Relaxed surfaces of ZrNb2Cl6 (P-1)

Miller indices refer to the conventional cell with roughly a = 7.9 Å, b = 7.8 Å, c = 7.8 Å, alpha = 107.4°, beta = 107.4°, gamma = 107.4°. A slab's termination, or an adsorbate's site, needn't be the most stable one. Unless it was free, the lattice is the bulk crystal's, which may come from another functional.

A (001) slab (24 Cl, 8 Nb and 4 Zr atoms), relaxed in r2SCAN+rVV10:
36
Lattice="7.9004 0 0 2.309 7.4967 0 0 0 27.9837" pbc="T T F"
Cl 8.769 7.136 7.463
Cl 0.79 2.155 8.047
Cl 3.164 4.851 8.546
Nb 2.955 7.299 8.769
Cl 5.495 7.349 8.998
Cl 5.595 2.367 9.567
Zr 8.18 7.394 9.905
Cl 7.919 4.831 10.093
Nb 7.883 1.997 10.408
Nb 2.348 5.465 10.831
Cl 2.308 2.638 11.134
Zr 2.054 0.075 11.331
Cl 4.642 5.108 11.645
Cl 4.722 0.109 12.186
Nb 7.26 0.169 12.523
Cl 7.075 2.671 12.747
Cl 9.45 5.292 13.164
Cl 1.504 0.316 13.742
Cl 4.048 2.81 14.242
Cl 6.311 5.331 14.819
Cl 6.378 0.455 15.237
Nb 6.192 2.957 15.461
Cl 8.73 3.018 15.798
Cl 3.219 5.515 16.338
Zr 3.498 3.052 16.653
Cl 3.244 0.489 16.849
Nb 5.513 5.158 17.153
Nb 5.569 1.13 17.576
Cl 7.843 5.792 17.891
Zr 7.581 3.23 18.078
Cl 7.858 0.759 18.417
Cl 2.366 3.274 18.986
Nb 4.906 3.324 19.215
Cl 4.697 5.772 19.438
Cl 4.762 0.971 19.937
Cl 6.993 3.488 20.52

A (011) slab (36 Cl, 12 Nb and 6 Zr atoms), relaxed in r2SCAN+rVV10:
54
Lattice="7.9004 0 0 -0.0394 12.5845 0 0 0 29.6871" pbc="T T F"
Cl 0.801 0.512 7.525
Cl 6.424 10.625 8.356
Cl 5.63 1.508 8.697
Nb 0.613 11.445 9.382
Nb 0.004 1.553 9.648
Cl 3.154 11.603 9.551
Cl 2.265 2.501 9.899
Zr 5.831 12.136 10.291
Cl 0.811 9.25 10.495
Cl 7.094 3.418 11.189
Zr 2.071 0.459 11.413
Cl 6.321 6.763 11.513
Cl 5.57 10.076 11.815
Cl 4.729 0.946 12.11
Nb 0.003 10.993 12.101
Nb 7.264 1.168 12.373
Cl 4.053 4.344 12.351
Cl 3.242 7.73 12.697
Cl 2.297 11.112 12.984
Cl 1.506 1.936 13.327
Nb 6.198 5.094 13.321
Cl 0.838 5.322 13.556
Nb 5.532 7.839 13.6
Cl 7.856 8.766 13.876
Cl 7.1 12.079 14.172
Zr 3.505 5.813 14.287
Cl 6.374 2.857 14.47
Cl 4.73 9.655 15.217
Zr 7.599 6.699 15.4
Cl 4.004 0.433 15.516
Cl 3.249 3.747 15.811
Nb 5.572 4.673 16.087
Cl 2.366 7.19 16.131
Nb 4.906 7.419 16.366
Cl 1.698 10.577 16.36
Cl 0.907 1.4 16.703
Cl 7.862 4.782 16.99
Cl 7.052 8.169 17.336
Nb 3.84 11.344 17.314
Nb 3.201 1.519 17.586
Cl 6.376 11.566 17.578
Cl 5.534 2.437 17.872
Cl 4.783 5.749 18.174
Zr 1.132 12.054 18.274
Cl 4.01 9.095 18.498
Cl 2.393 3.262 19.192
Zr 5.273 0.376 19.396
Cl 0.939 10.012 19.788
Nb 3.199 10.96 20.039
Cl 0.05 0.91 20.136
Nb 2.591 1.067 20.305
Cl 5.474 11.004 20.99
Cl 4.68 1.887 21.331
Cl 2.402 12 22.162

A (010) slab (24 Cl, 8 Nb and 4 Zr atoms), relaxed in r2SCAN+rVV10:
36
Lattice="7.9004 0 0 -2.3483 7.4359 0 0 0 27.9406" pbc="T T F"
Cl -1.565 6.127 7.468
Cl 5.626 0.151 7.949
Cl 2.261 1.612 8.432
Nb 0.003 0.671 8.732
Cl -0.799 3.08 9.027
Cl 4.057 4.499 9.483
Nb -1.693 5.647 9.908
Cl 0.848 5.961 9.982
Zr 3.509 6.776 10.337
Zr 2.073 0.691 10.796
Cl 4.729 1.499 11.141
Nb 7.266 1.816 11.234
Cl 1.511 2.966 11.633
Cl 6.377 4.375 12.082
Nb 5.585 6.779 12.459
Cl 3.259 5.863 12.739
Cl -0.02 7.328 13.159
Cl 7.148 1.362 13.648
Cl 3.995 2.922 14.293
Cl 0.915 4.392 14.782
Cl 5.536 5.857 15.202
Nb 3.21 4.941 15.482
Cl 2.418 7.345 15.858
Cl 1.732 1.318 16.307
Nb 3.877 2.468 16.707
Cl 6.414 2.785 16.799
Zr 1.171 3.593 17.145
Zr 5.286 4.944 17.604
Cl 0.047 5.759 17.958
Nb 2.588 6.073 18.033
Cl 4.738 7.221 18.457
Cl 4.042 1.204 18.914
Nb 3.24 3.613 19.208
Cl 0.983 2.672 19.508
Cl 5.518 4.133 19.992
Cl 2.46 5.593 20.473

A (03-1) slab (60 Cl, 20 Nb and 10 Zr atoms), relaxed in r2SCAN+rVV10 with the first 54 atoms held:
90
Lattice="7.9004 0 0 1.4536 20.3275 0 0 0 30.1323" pbc="T T F"
Nb 3.734 19.646 12.102
Cl 3.057 1.626 12.523
Cl 4.666 6.374 12.476
Cl 6.133 11.031 12.536
Cl 7.883 0.076 12.554
Cl 6.219 3.298 12.633
Cl 1.392 4.848 12.602
Cl 7.792 7.995 12.601
Cl 2.924 9.492 12.594
Nb 0.774 10.709 12.57
Zr 3.464 11.921 12.598
Zr 7.265 13.331 12.558
Cl 4.596 14.221 12.62
Nb 2.054 14.543 12.586
Cl 7.805 15.759 12.562
Cl 2.936 17.257 12.555
Cl 6.063 18.878 12.68
Nb 6.995 5.606 13.053
Nb 1.386 12.639 14.591
Cl 3.784 4.024 15.024
Zr 4.917 6.324 15.046
Cl 8.489 10.25 15.043
Cl 6.989 13.396 15.042
Cl 2.162 14.947 15.011
Cl 3.771 19.694 14.964
Cl 5.444 0.987 15.089
Cl 0.576 2.485 15.082
Nb 6.326 3.702 15.058
Zr 1.115 4.914 15.086
Cl 2.248 7.214 15.109
Nb 7.606 7.535 15.074
Cl 5.456 8.752 15.05
Cl 5.324 16.618 15.121
Cl 8.397 18.169 15.09
Cl 3.715 11.871 15.168
Nb 6.1 18.926 15.542
Nb 6.938 5.632 17.079
Cl 3.108 1.745 17.538
Cl 6.14 3.243 17.531
Cl 4.64 6.389 17.531
Cl 7.714 7.939 17.499
Cl 1.423 12.686 17.453
Nb 5.431 17.022 17.546
Cl 2.89 17.344 17.512
Zr 4.022 19.644 17.534
Cl 7.8 0.206 17.597
Nb 5.258 0.528 17.562
Cl 2.975 9.611 17.609
Cl 6.049 11.161 17.578
Cl 4.549 14.308 17.577
Cl 7.581 15.805 17.57
Zr 8.121 18.234 17.575
Cl 1.366 4.864 17.656
Nb 3.752 11.919 18.03
Cl 0.061 0.083 7.528
Cl 2.981 17.32 7.625
Cl 6.054 18.831 7.586
Cl 3.15 1.6 7.652
Nb 3.778 19.615 8.115
Cl 0.86 2.468 10.042
Cl 7.072 13.394 10.019
Cl 8.474 18.042 10.044
Zr 0.255 0.018 10.059
Cl 5.479 0.921 10.103
Nb 2.946 1.161 10.094
Cl 8.559 10.321 10.113
Cl 3.71 11.865 10.076
Cl 2.225 14.992 10.089
Cl 5.259 16.477 10.08
Nb 3.113 17.709 10.082
Zr 5.81 18.903 10.103
Nb 1.43 12.618 10.621
Nb 6.056 18.946 19.511
Cl 5.374 0.916 20.019
Nb 3.086 10.076 20.038
Cl 8.453 10.316 20.029
Zr 1.675 12.662 20.029
Cl 5.261 16.573 20.043
Cl 5.172 8.769 20.09
Zr 5.777 11.219 20.073
Cl 6.912 13.523 20.088
Nb 4.373 13.856 20.051
Cl 2.227 15.088 20.052
Cl 8.314 18.171 20.114
Cl 3.776 19.7 20.056
Nb 3.708 11.95 22.017
Cl 2.882 9.637 22.48
Cl 1.432 12.734 22.546
Cl 4.504 14.244 22.507
Cl 5.971 11.155 22.605

A (01-1) slab (24 Cl, 8 Nb and 4 Zr atoms), relaxed in r2SCAN+rVV10:
36
Lattice="7.9004 0 0 -3.2431 8.0385 0 0 0 28.1055" pbc="T T F"
Cl 3.145 4.391 7.564
Cl 0.06 3.105 8.411
Cl 0.858 6.539 8.91
Cl 4.614 1.942 9.416
Nb 2.329 2.857 9.359
Nb 2.944 5.545 9.76
Cl 5.48 5.365 9.912
Cl 1.543 0.753 10.388
Zr 0.256 4.627 10.44
Zr 4.361 3.525 11.364
Cl 3.071 7.406 11.366
Cl -0.878 2.812 11.856
Nb 1.662 2.568 12.089
Cl -0.018 6.215 12.365
Nb 2.277 5.329 12.488
Cl 3.812 1.618 12.859
Cl 4.608 5.081 13.411
Cl 0.785 0.458 13.782
Cl 1.484 3.73 14.323
Cl 2.319 7.146 14.694
Cl 6.358 2.57 15.247
Nb 4.65 6.898 15.618
Cl -0.955 6.012 15.741
Nb 0.608 1.621 16.017
Cl 3.147 1.377 16.25
Zr 5.809 0.664 16.741
Cl 3.856 4.821 16.74
Cl 0.727 3.436 17.718
Zr -1.229 7.6 17.665
Cl 1.447 6.862 18.194
Nb 3.982 6.682 18.345
Nb -0.059 1.331 18.746
Cl 5.556 2.247 18.69
Cl -1.831 5.689 19.195
Cl 2.209 1.083 19.694
Cl 3.782 7.836 20.542

A (10-3) slab (60 Cl, 20 Nb and 10 Zr atoms), relaxed in r2SCAN+rVV10:
90
Lattice="7.8442 0 0 -1.429 20.6215 0 0 0 29.9523" pbc="T T F"
Cl 1.675 11.141 7.464
Cl 6.443 12.617 7.549
Cl 3.168 14.216 7.5
Cl 0.07 15.712 7.46
Nb 0.884 13.423 8.01
Cl 2.458 16.564 9.933
Cl 3.986 4.08 9.991
Cl 2.431 8.696 9.98
Cl -0.677 10.331 10.018
Zr 1.595 11.391 9.977
Cl 4.119 11.936 9.991
Nb 6.835 12.773 10.007
Nb 2.82 14.102 9.97
Cl 5.536 14.957 9.986
Zr 0.221 15.442 9.973
Cl 0.927 5.587 10.077
Cl 5.496 7.143 10.054
Nb 3.218 6.35 10.573
Nb 0.922 13.463 12.01
Cl 3.222 14.248 12.407
Cl 0.137 15.782 12.444
Cl 4.897 17.647 12.378
Cl 7.827 0.075 12.523
Cl 4.76 1.624 12.481
Cl 1.636 3.248 12.518
Zr 3.915 4.298 12.508
Cl 6.442 4.833 12.512
Nb 1.316 5.691 12.545
Nb 5.149 7.001 12.529
Cl 4.815 9.438 12.53
Cl 1.737 11.085 12.517
Cl 6.43 12.678 12.536
Cl 1.829 19.148 12.481
Cl 0.02 7.85 12.552
Zr 2.543 8.399 12.563
Nb 4.119 19.894 13.026
Nb 3.245 6.344 14.558
Cl -0.653 10.413 14.919
Cl 0.91 13.509 14.879
Cl 5.618 15.099 14.904
Cl 2.534 16.741 14.887
Zr 4.809 17.782 14.895
Cl -0.513 18.331 14.925
Cl 2.334 0.724 15.027
Cl 4.048 3.956 15.048
Cl 5.55 7.105 14.965
Cl 2.475 8.643 15.034
Cl 4.116 11.95 14.987
Nb 2.19 19.176 14.958
Nb 6.047 20.501 14.994
Zr 4.857 1.274 15.057
Cl 7.132 2.314 15.065
Cl 0.912 5.546 15.073
Nb 6.421 12.711 15.394
Nb 4.118 19.783 16.926
Cl 3.236 6.378 17.416
Cl 0.085 7.97 17.435
Cl 4.851 9.617 17.422
Zr -0.721 10.656 17.389
Cl 1.801 11.205 17.4
Nb 4.517 12.054 17.424
Nb 0.506 13.364 17.407
Cl 3.224 14.222 17.44
Zr 5.751 14.758 17.444
Cl 0.186 15.807 17.435
Cl 1.839 18.98 17.43
Cl 1.684 3.274 17.508
Cl 6.444 4.807 17.545
Cl 4.906 17.431 17.471
Cl 6.408 20.528 17.471
Cl 4.769 1.409 17.575
Nb 0.9 5.593 17.942
Nb 6.448 12.706 19.38
Nb 2.831 6.282 19.946
Cl 2.499 8.725 19.934
Cl 4.17 11.913 19.898
Cl 0.895 13.468 19.875
Cl 7.208 2.491 20.02
Zr 1.601 3.613 19.979
Cl 4.13 4.098 19.966
Nb 6.846 4.953 19.983
Cl 5.547 7.12 19.962
Zr 0.226 7.664 19.975
Cl -0.61 10.359 19.973
Cl 5.68 14.975 19.961
Nb 0.938 5.632 21.942
Cl 3.223 6.438 22.403
Cl 1.752 3.344 22.492
Cl 6.498 4.839 22.452
Cl 0.147 7.914 22.488

A (101) slab (36 Cl, 12 Nb and 6 Zr atoms), relaxed in r2SCAN+rVV10:
54
Lattice="7.8442 0 0 -0.0288 12.6621 0 0 0 29.7658" pbc="T T F"
Cl 0.794 0.545 7.527
Cl 6.268 10.711 8.446
Cl 5.563 1.445 8.743
Zr 0.668 11.423 9.323
Nb 0.006 1.541 9.661
Cl 3.2 11.732 9.677
Cl 2.281 2.449 9.956
Nb 5.922 12.25 10.376
Cl 0.83 9.281 10.6
Cl 7.051 3.464 11.129
Nb 1.938 0.429 11.401
Cl 6.262 6.916 11.512
Cl 5.51 10.196 11.837
Cl 4.65 0.938 12.057
Nb 0.012 11.075 12.148
Zr 7.172 1.259 12.508
Cl 3.926 4.469 12.455
Cl 3.197 7.801 12.763
Cl 2.31 11.261 13.007
Cl 1.593 1.952 13.299
Zr 6.204 5.135 13.256
Nb 5.497 7.969 13.621
Cl 0.883 5.47 13.687
Cl -0.011 8.863 13.933
Cl 7.068 12.144 14.241
Nb 3.614 5.978 14.379
Cl 6.347 2.948 14.583
Cl 4.69 9.83 15.183
Nb 7.424 6.8 15.387
Cl 3.969 0.635 15.525
Cl 3.205 3.916 15.833
Nb 5.54 4.809 16.145
Cl 2.311 7.308 16.079
Zr 4.834 7.644 16.51
Cl 1.6 10.827 16.467
Cl 0.883 1.517 16.758
Cl -0.003 4.978 17.003
Cl 7.112 8.309 17.311
Zr 3.866 11.52 17.258
Nb 3.181 1.704 17.618
Cl 6.388 11.841 17.709
Cl 5.527 2.583 17.929
Cl 4.776 5.863 18.254
Nb 1.256 12.35 18.365
Cl 3.987 9.315 18.637
Cl 2.363 3.497 19.166
Nb 5.116 0.529 19.39
Cl 0.912 10.329 19.81
Cl 7.837 1.047 20.089
Nb 3.187 11.238 20.105
Zr 2.525 1.356 20.442
Cl 5.475 11.334 21.023
Cl 4.769 2.068 21.32
Cl 2.399 12.233 22.238

A (110) slab (36 Cl, 12 Nb and 6 Zr atoms), relaxed in r2SCAN+rVV10:
54
Lattice="7.7979 0 0 0.0689 12.666 0 0 0 29.7945" pbc="T T F"
Cl 0.839 0.464 7.516
Cl 6.39 10.754 8.413
Cl 5.475 1.446 8.715
Nb 0.718 11.538 9.414
Zr 0.017 1.682 9.573
Cl 3.253 11.731 9.642
Cl 2.346 2.477 10.008
Nb 5.968 12.269 10.346
Cl 0.925 9.311 10.451
Cl 6.99 3.434 11.263
Nb 1.937 0.43 11.4
Cl 6.299 6.76 11.533
Cl 5.505 10.176 11.745
Cl 4.637 0.937 12.074
Zr 0.111 10.956 12.214
Nb 7.162 1.162 12.386
Cl 3.956 4.416 12.461
Cl 3.129 7.71 12.748
Cl 2.45 11.265 13.006
Cl 1.523 1.907 13.32
Nb 6.127 5.143 13.39
Zr 5.47 8.009 13.547
Cl 0.86 5.375 13.686
Cl 0.071 8.791 13.996
Cl 7.061 12.197 14.219
Nb 3.576 5.907 14.381
Cl 6.29 2.887 14.492
Cl 4.685 9.734 15.302
Nb 7.399 6.714 15.414
Cl 3.914 0.424 15.576
Cl 3.106 3.83 15.799
Cl 2.317 7.247 16.109
Zr 5.505 4.612 16.247
Nb 4.848 7.479 16.404
Cl 1.654 10.715 16.475
Cl 0.727 1.357 16.788
Cl 0.048 4.912 17.046
Cl 7.02 8.206 17.334
Nb 3.813 11.46 17.409
Zr 3.066 1.665 17.581
Cl 6.338 11.685 17.721
Cl 5.471 2.446 18.05
Cl 4.676 5.862 18.262
Nb 1.24 12.191 18.394
Cl 3.985 9.187 18.531
Cl 2.253 3.311 19.343
Nb 5.007 0.352 19.449
Cl 0.831 10.144 19.787
Cl 7.722 0.89 20.153
Zr 3.161 10.939 20.221
Nb 2.459 1.084 20.38
Cl 5.5 11.175 21.08
Cl 4.585 1.868 21.382
Cl 2.339 12.157 22.278

A (1-22) slab (48 Cl, 16 Nb and 8 Zr atoms), relaxed in r2SCAN+rVV10:
72
Lattice="9.2902 0 0 -3.2371 15.0914 0 0 0 29.3346" pbc="T T F"
Cl -0.049 11.005 7.535
Cl 3.307 12.186 7.493
Cl 0.635 14.38 7.593
Zr 1.914 10.838 9.133
Nb 2.385 13.695 9.243
Nb -0.246 12.762 9.27
Cl 5.261 0.782 10.328
Cl 4.018 10.193 10.327
Cl 4.601 13.614 10.325
Cl 8.535 2.133 10.409
Cl 2.619 3.278 10.398
Cl 0.687 9.026 10.368
Cl -1.908 11.32 10.371
Cl -1.359 14.763 10.38
Cl -0.033 5.47 10.475
Nb 0.291 11.186 11.54
Nb 3.001 12.138 11.53
Zr 0.803 14.117 11.67
Zr 1.199 1.887 11.987
Nb 8.351 3.864 12.148
Nb 1.698 4.771 12.137
Cl 3.333 1.224 13.244
Cl 3.907 4.673 13.235
Cl 7.242 5.877 13.235
Cl 1.354 6.949 13.225
Cl 4.617 8.294 13.204
Cl -1.288 9.459 13.165
Cl 2.08 10.527 13.243
Cl 5.27 11.699 13.199
Cl 2.733 13.934 13.222
Cl 9.244 0.141 13.29
Cl 6.672 2.448 13.256
Cl -0.66 12.735 13.285
Nb -0.427 2.291 14.429
Nb 2.273 3.228 14.436
Zr 0.097 5.214 14.548
Zr 6.524 8.097 14.786
Nb 4.347 10.084 14.899
Nb -2.242 11.021 14.905
Cl -2.624 13.17 16.045
Cl 7.28 0.577 16.05
Cl 1.351 1.612 16.136
Cl 4.54 2.785 16.091
Cl 2.003 5.017 16.131
Cl 5.266 6.362 16.11
Cl -0.621 7.435 16.1
Cl 2.713 8.639 16.1
Cl -0.051 10.863 16.078
Cl 3.288 12.087 16.09
Cl 0.65 14.469 16.113
Cl 7.908 3.853 16.17
Nb 4.922 8.54 17.198
Nb -1.73 9.447 17.187
Zr 5.422 11.425 17.348
Zr 2.58 14.286 17.665
Nb 3.62 1.174 17.805
Nb 6.329 2.125 17.795
Cl 6.654 7.842 18.86
Cl 4.001 10.034 18.937
Cl -1.914 11.178 18.925
Cl 8.529 1.991 18.963
Cl 2.603 3.118 19.007
Cl 5.934 4.285 18.966
Cl 1.359 12.529 19.007
Cl 4.742 13.64 18.954
Cl -1.218 14.789 19.01
Nb 6.867 0.55 20.065
Nb 0.999 14.708 20.091
Zr 4.706 2.474 20.201
Cl 2.748 14.023 21.742
Cl 3.314 1.125 21.842
Cl 6.669 2.306 21.8

A (100) slab (24 Cl, 8 Nb and 4 Zr atoms), relaxed in r2SCAN+rVV10:
36
Lattice="7.8442 0 0 2.2967 7.452 0 0 0 27.9758" pbc="T T F"
Cl 8.577 7.084 7.466
Cl 0.76 2.211 7.983
Cl 3.152 4.741 8.518
Zr 2.977 7.235 8.582
Cl 5.508 7.304 9.052
Cl 5.526 2.317 9.514
Nb 8.239 7.364 9.919
Cl 7.833 4.841 10.042
Nb 7.822 2.005 10.346
Nb 2.331 5.425 10.785
Cl 2.312 2.598 11.093
Nb 1.91 0.081 11.225
Cl 4.629 5.134 11.614
Cl 4.637 0.147 12.06
Zr 7.157 0.183 12.615
Cl 7.005 2.74 12.663
Cl 9.394 5.202 13.128
Cl 1.584 0.351 13.648
Cl 3.935 2.855 14.328
Cl 6.266 5.457 14.848
Cl 6.358 0.466 15.313
Zr 6.206 3.023 15.361
Cl 8.726 3.059 15.916
Cl 3.187 5.525 16.362
Nb 3.609 3.126 16.75
Cl 3.206 0.608 16.882
Nb 5.485 5.233 17.19
Nb 5.54 1.202 17.63
Cl 7.827 5.817 17.933
Nb 7.421 3.295 18.057
Cl 7.837 0.89 18.461
Cl 2.307 3.354 18.923
Zr 4.839 3.424 19.394
Cl 4.664 5.917 19.457
Cl 4.759 0.995 19.992
Cl 7.083 3.575 20.509

A (11-1) slab (36 Cl, 12 Nb and 6 Zr atoms), relaxed in r2SCAN+rVV10:
54
Lattice="9.28 0 0 -0.6463 9.2677 0 0 0 30.6196" pbc="T T F"
Cl 5.251 4.356 7.504
Cl 2.027 5.511 7.829
Cl 4.608 7.681 8.579
Nb 3.414 3.875 9.108
Cl 4.547 1.736 9.604
Zr 5.651 5.637 9.643
Cl 1.31 2.798 9.824
Nb 2.901 6.493 9.949
Cl 7.198 3.815 10.362
Cl 0.643 6.15 10.889
Nb 4.975 3.4 11.407
Cl 6.562 7.18 11.491
Zr 2.131 4.283 11.717
Cl 3.252 8.18 11.706
Cl 0.47 0.105 12.125
Nb 4.425 6.067 12.284
Cl 6.491 1.241 12.445
Cl 3.192 2.216 12.807
Cl -0.119 3.435 13.181
Cl 5.875 4.386 13.551
Nb 7.299 8.828 13.712
Cl 2.587 5.551 13.837
Zr 0.941 1.358 14.244
Cl 8.471 6.724 14.258
Cl 5.176 7.718 14.485
Nb 7.394 2.225 14.589
Cl 1.808 8.804 15.006
Cl 5.187 1.8 15.614
Nb -0.399 8.379 16.031
Cl 1.818 2.886 16.135
Cl 7.803 3.88 16.362
Zr 6.053 9.246 16.376
Cl 4.407 5.053 16.783
Nb 8.975 1.775 16.907
Cl 1.12 6.218 17.069
Cl 7.113 7.168 17.438
Cl 3.803 8.388 17.813
Cl 1.15 0.095 18.174
Nb 2.57 4.537 18.335
Cl 7.171 1.231 18.495
Cl 3.743 2.424 18.913
Zr 4.863 6.32 18.903
Cl 0.433 3.424 19.129
Nb 2.019 7.204 19.213
Cl 6.351 4.453 19.731
Cl -0.203 6.789 20.258
Nb 4.094 4.11 20.67
Cl 5.685 7.806 20.796
Zr 1.343 4.967 20.977
Cl 2.447 8.868 21.016
Nb 3.58 6.728 21.512
Cl 2.386 2.923 22.04
Cl 4.967 5.093 22.79
Cl 1.743 6.247 23.116

A (1-11) slab (36 Cl, 12 Nb and 6 Zr atoms), relaxed in r2SCAN+rVV10:
54
Lattice="9.3523 0 0 -0.7187 9.2623 0 0 0 30.5287" pbc="T T F"
Cl 8.733 1.361 7.507
Cl 0.047 7.359 7.83
Cl 2.617 0.915 8.583
Zr 7.518 8.62 8.983
Cl 6.054 0.434 9.606
Nb 0.511 1.645 9.693
Cl 6.697 6.452 9.929
Nb 0.882 8.35 9.955
Cl 8.04 3.18 10.304
Cl 0.641 6.111 10.963
Nb 7.721 0.952 11.38
Cl 2.002 2.869 11.351
Nb 8.109 7.58 11.662
Cl 2.585 8.83 11.659
Cl 4.082 5.642 12.097
Zr 1.15 0.646 12.392
Cl 5.474 2.365 12.412
Cl 5.993 8.348 12.804
Cl 7.367 5.251 13.123
Cl 8.599 1.98 13.508
Zr 3.571 3.688 13.551
Cl -0.066 7.937 13.818
Nb 5.244 6.011 14.25
Cl 1.426 4.76 14.256
Cl 2.743 1.475 14.542
Nb 6.347 3.388 14.548
Cl 3.402 7.499 14.919
Cl 6.045 1.179 15.61
Nb 3.099 5.29 15.981
Cl 6.704 7.203 15.986
Nb 4.203 2.667 16.279
Cl 8.021 3.918 16.273
Cl 0.161 0.741 16.71
Zr 5.876 4.99 16.977
Cl 0.848 6.698 17.02
Cl 2.08 3.427 17.406
Cl 3.454 0.33 17.725
Cl 3.972 6.313 18.117
Zr 8.297 8.032 18.136
Cl 5.365 3.036 18.432
Nb 1.338 1.098 18.867
Cl 6.143 9.11 18.87
Nb 1.726 7.726 19.148
Cl 7.445 5.809 19.178
Cl 8.806 2.566 19.566
Cl 1.407 5.498 20.224
Nb 8.565 0.328 20.574
Cl 2.749 2.226 20.599
Nb -0.416 7.033 20.836
Cl 3.392 8.244 20.923
Zr 1.929 0.058 21.545
Cl 6.83 7.763 21.946
Cl 0.048 1.318 22.699
Cl 0.714 7.317 23.022
